Relaxed structures: Fm-3m Cu(100) on Fd-3m ZnAl2O4(100)

5 cells of Cu(100) on 1 of ZnAl2O4(100), with [031] along [011]; the film is strained by +1.0% and +1.0% in the plane and −1.4% along its normal. The learned potential PET-MAD placed the film on the substrate, for up to three pairs of terminations. DFT then relaxed up to 6 Å on each side of the interface, with the rest of the substrate held and the rest of the film rigid, and the same atoms of each slab alone.

The interface (Al18Cu35O36Zn9), relaxed in r2SCAN+rVV10:
98
Lattice="5.7 0 0 0 5.7 0 0 0 44.8" pbc="T T F"
O 1.222 3.282 7.162
Al 5.586 4.091 7.743
O 4.199 5.044 7.654
Zn 2.373 2.898 8.55
Al 4.188 5.674 9.376
O 5.65 1.139 9.457
O 0.074 4.367 9.518
O 2.756 1.27 9.583
O 2.735 4.435 9.744
Al 1.321 0.015 9.803
Zn 5.686 2.701 10.585
O 4.08 0.008 11.446
O 1.575 0.033 11.591
Al 2.866 1.433 11.608
Al 2.852 4.278 11.609
O 1.579 2.838 11.717
O 4.114 2.848 11.708
Zn 5.621 0 12.623
O 2.85 1.587 13.507
O 2.85 4.113 13.507
Al 1.425 2.85 13.622
Al 4.275 2.85 13.622
O 0 1.587 13.736
O 0 4.113 13.736
Zn 2.85 0 14.63
O 1.263 2.85 15.523
O 4.437 2.85 15.523
Al 0 1.425 15.637
Al 0 4.275 15.637
O 1.263 0 15.752
O 4.437 0 15.752
Zn 2.85 2.85 16.645
O 0 1.263 17.538
O 0 4.437 17.538
Al 1.425 0 17.652
Al 4.275 0 17.652
O 2.85 1.263 17.767
O 2.85 4.437 17.767
Zn 0 2.85 18.66
O 1.587 0 19.553
O 4.113 0 19.553
Al 2.85 1.425 19.668
Al 2.85 4.275 19.668
O 1.587 2.85 19.782
O 4.113 2.85 19.782
Zn 0.003 5.641 20.669
O 2.854 1.589 21.564
O 2.853 4.112 21.581
O 0.003 1.58 21.725
Al 4.269 2.85 21.682
Al 1.432 2.856 21.699
O 5.693 4.079 21.829
Zn 2.964 0.016 22.671
Al 5.699 1.334 23.528
O 1.254 2.761 23.623
O 4.425 2.768 23.648
Al 5.628 4.223 23.794
O 1.303 5.667 23.751
O 4.53 5.689 23.764
Zn 2.854 2.828 24.921
Al 1.918 5.224 25.383
O 0.309 4.359 25.644
O 2.642 1.084 25.837
Cu 3.969 1.777 27.235
Cu 0.477 3.015 27.177
Cu 2.907 4.011 27.239
Cu 5.112 5.289 27.175
Cu 1.608 0.836 27.486
Cu 3.422 0.098 29.006
Cu 5.606 1.315 29.006
Cu 4.545 3.55 29.002
Cu 1.103 4.702 29.006
Cu 2.246 2.486 29.077
Cu 1.67 0.719 30.742
Cu 3.948 1.857 30.783
Cu 0.529 3.003 30.786
Cu 2.823 4.154 30.78
Cu 5.102 5.278 30.771
Cu 3.385 0.152 32.521
Cu 5.665 1.292 32.521
Cu 2.244 2.433 32.521
Cu 4.524 3.572 32.521
Cu 1.105 4.713 32.521
Cu 1.675 0.724 34.248
Cu 3.954 1.863 34.248
Cu 0.534 3.003 34.248
Cu 2.814 4.144 34.248
Cu 5.095 5.284 34.248
Cu 3.383 0.152 36.003
Cu 5.663 1.292 36.003
Cu 2.243 2.432 36.003
Cu 4.523 3.572 36.003
Cu 1.103 4.712 36.003
Cu 1.672 0.722 37.696
Cu 3.952 1.862 37.696
Cu 0.532 3.002 37.696
Cu 2.812 4.142 37.696
Cu 5.092 5.282 37.696

The strained slab of Fm-3m Cu(100) alone (Cu35), relaxed in r2SCAN+rVV10:
35
Lattice="5.7 0 0 0 5.7 0 0 0 24" pbc="T T F"
Cu 1.675 0.724 6.793
Cu 3.954 1.865 6.794
Cu 0.535 3.003 6.793
Cu 2.814 4.144 6.794
Cu 5.094 5.285 6.793
Cu 3.384 0.154 8.495
Cu 5.665 1.294 8.494
Cu 2.244 2.434 8.495
Cu 4.525 3.575 8.494
Cu 1.104 4.714 8.494
Cu 2.814 4.144 10.25
Cu 1.674 0.724 10.25
Cu 3.955 1.864 10.25
Cu 0.535 3.004 10.25
Cu 5.094 5.284 10.25
Cu 3.385 0.154 12.001
Cu 5.665 1.294 12.001
Cu 2.245 2.434 12.001
Cu 4.525 3.574 12.001
Cu 1.105 4.714 12.001
Cu 1.675 0.725 13.728
Cu 3.955 1.865 13.728
Cu 0.535 3.005 13.728
Cu 2.815 4.145 13.728
Cu 5.095 5.285 13.728
Cu 3.383 0.154 15.483
Cu 5.663 1.294 15.483
Cu 2.243 2.434 15.483
Cu 4.523 3.574 15.483
Cu 1.103 4.714 15.483
Cu 1.672 0.724 17.176
Cu 3.952 1.864 17.176
Cu 0.532 3.004 17.176
Cu 2.812 4.144 17.176
Cu 5.092 5.284 17.176

The interface (Al18Cu35O36Zn9), relaxed in r2SCAN+rVV10:
98
Lattice="5.7 0 0 0 5.7 0 0 0 44.8" pbc="T T F"
O 1.256 3.025 6.994
O 4.095 4.468 7.503
Al 5.627 3.745 7.67
Zn 2.728 3.066 8.135
O 5.605 1.133 9.172
Al 4.187 5.597 9.231
O 2.794 1.261 9.316
O 0.087 4.39 9.328
Al 1.339 0.062 9.542
O 2.712 4.457 9.559
Zn 5.699 2.673 10.379
O 4.083 0.008 11.235
O 1.557 0.072 11.346
Al 2.865 1.448 11.361
Al 2.824 4.289 11.398
O 1.567 2.847 11.506
O 4.112 2.855 11.487
Zn 5.629 0.003 12.407
O 2.85 1.587 13.287
O 2.85 4.113 13.287
Al 1.425 2.85 13.402
Al 4.275 2.85 13.402
O 0 1.587 13.516
O 0 4.113 13.516
Zn 2.85 0 14.409
O 1.263 2.85 15.303
O 4.437 2.85 15.303
Al 0 1.425 15.417
Al 0 4.275 15.417
O 1.263 0 15.532
O 4.437 0 15.532
Zn 2.85 2.85 16.425
O 0 1.263 17.318
O 0 4.437 17.318
Al 1.425 0 17.432
Al 4.275 0 17.432
O 2.85 1.263 17.547
O 2.85 4.437 17.547
Zn 0 2.85 18.44
O 1.587 0 19.333
O 4.113 0 19.333
Al 2.85 1.425 19.448
Al 2.85 4.275 19.448
O 1.587 2.85 19.562
O 4.113 2.85 19.562
Zn 5.699 0.007 20.431
O 2.847 1.577 21.37
O 2.846 4.126 21.369
O 0.016 1.595 21.543
Al 1.44 2.848 21.467
Al 4.266 2.854 21.454
O 0.024 4.105 21.523
Zn 2.872 0.006 22.571
Al 5.644 1.399 23.395
O 1.211 2.856 23.405
O 4.449 2.866 23.367
Al 5.669 4.306 23.363
O 4.537 5.685 23.48
O 1.232 5.698 23.756
Zn 2.867 2.885 24.565
Al 1.844 0.07 25.522
O 3.026 1.317 25.543
O 2.689 4.279 25.81
Cu 0.355 0.352 27.42
Cu 1.434 3.765 27.375
Cu 3.91 4.798 27.356
Cu 2.697 1.515 27.476
Cu 5 2.554 27.47
Cu 5.519 4.312 29.147
Cu 2.123 5.443 29.142
Cu 4.371 0.861 29.171
Cu 0.987 2.045 29.166
Cu 3.243 3.184 29.166
Cu 0.402 0.321 30.897
Cu 2.671 1.462 30.913
Cu 4.957 2.591 30.914
Cu 1.533 3.752 30.907
Cu 3.82 4.87 30.919
Cu 4.386 0.889 32.659
Cu 0.966 2.029 32.659
Cu 3.246 3.169 32.659
Cu 5.526 4.309 32.659
Cu 2.106 5.449 32.659
Cu 0.396 0.32 34.386
Cu 2.676 1.46 34.386
Cu 4.956 2.6 34.386
Cu 1.536 3.74 34.386
Cu 3.816 4.88 34.386
Cu 4.384 0.889 36.141
Cu 0.964 2.029 36.141
Cu 3.244 3.169 36.141
Cu 5.524 4.309 36.141
Cu 2.104 5.449 36.141
Cu 0.393 0.319 37.834
Cu 2.673 1.459 37.834
Cu 4.953 2.599 37.834
Cu 1.533 3.739 37.834
Cu 3.813 4.879 37.834
